Relaxed point defects in Sc4P3 (R-3m)

Each is one defect in a periodic cell, named by the atoms that it adds and removes. Nearby atoms may have rearranged, and its site needn't be the most stable one. Unless it was free, the lattice is the bulk crystal's, which may come from another functional.

One interstitial He atom (HeP21Sc28), relaxed in r2SCAN with the lattice free:
50
Lattice="-1.8783 -9.7553 0.0305 7.5123 -6.5034 0.0204 -9.3899 27.0609 11.6603" pbc="T T T"
P -1.873 -9.74 0.04
P 1.875 -9.734 0.044
P 5.623 -9.729 0.048
P 0 -6.492 0.029
P 3.755 -6.488 0.041
P 1.873 -3.226 0.016
P 3.75 -12.977 0.058
Sc 3.753 -10.812 1.545
Sc 1.873 -7.567 1.521
Sc -0.012 -4.309 1.495
Sc 3.752 -4.301 1.496
Sc -1.879 -1.061 1.501
Sc 1.878 -1.065 1.495
Sc 0.006 2.196 1.477
P -1.854 1.131 3.043
P 1.847 -5.375 3.063
P 3.754 -2.154 3.107
P 0.004 -2.139 3.086
P 1.865 1.105 3.077
P 0.002 4.352 3.076
P -3.759 -2.128 3.163
Sc -3.758 0.162 4.351
Sc -3.809 6.508 4.434
Sc 0.047 6.503 4.433
Sc 1.861 -3.235 4.472
Sc -0.011 0.026 4.465
Sc -1.87 3.271 4.455
Sc 1.886 3.268 4.453
He -1.881 8.67 5.857
Sc -3.77 4.321 7.293
Sc 0.012 4.323 7.296
Sc -5.629 7.566 7.283
Sc -3.808 10.844 7.284
Sc 0.048 10.84 7.283
Sc -5.647 14.079 7.264
Sc -1.881 7.43 7.398
P -1.881 9.72 8.585
P -3.763 12.995 8.641
P -0.003 12.998 8.63
P -5.626 16.242 8.64
P -3.786 6.46 8.705
P -5.643 9.731 8.661
P -7.486 12.967 8.685
Sc -3.761 8.653 10.247
Sc -1.88 11.901 10.223
Sc -7.512 15.159 10.227
Sc -3.767 15.152 10.24
Sc -5.639 18.412 10.222
Sc -7.513 21.648 10.222
Sc -5.628 11.9 10.252
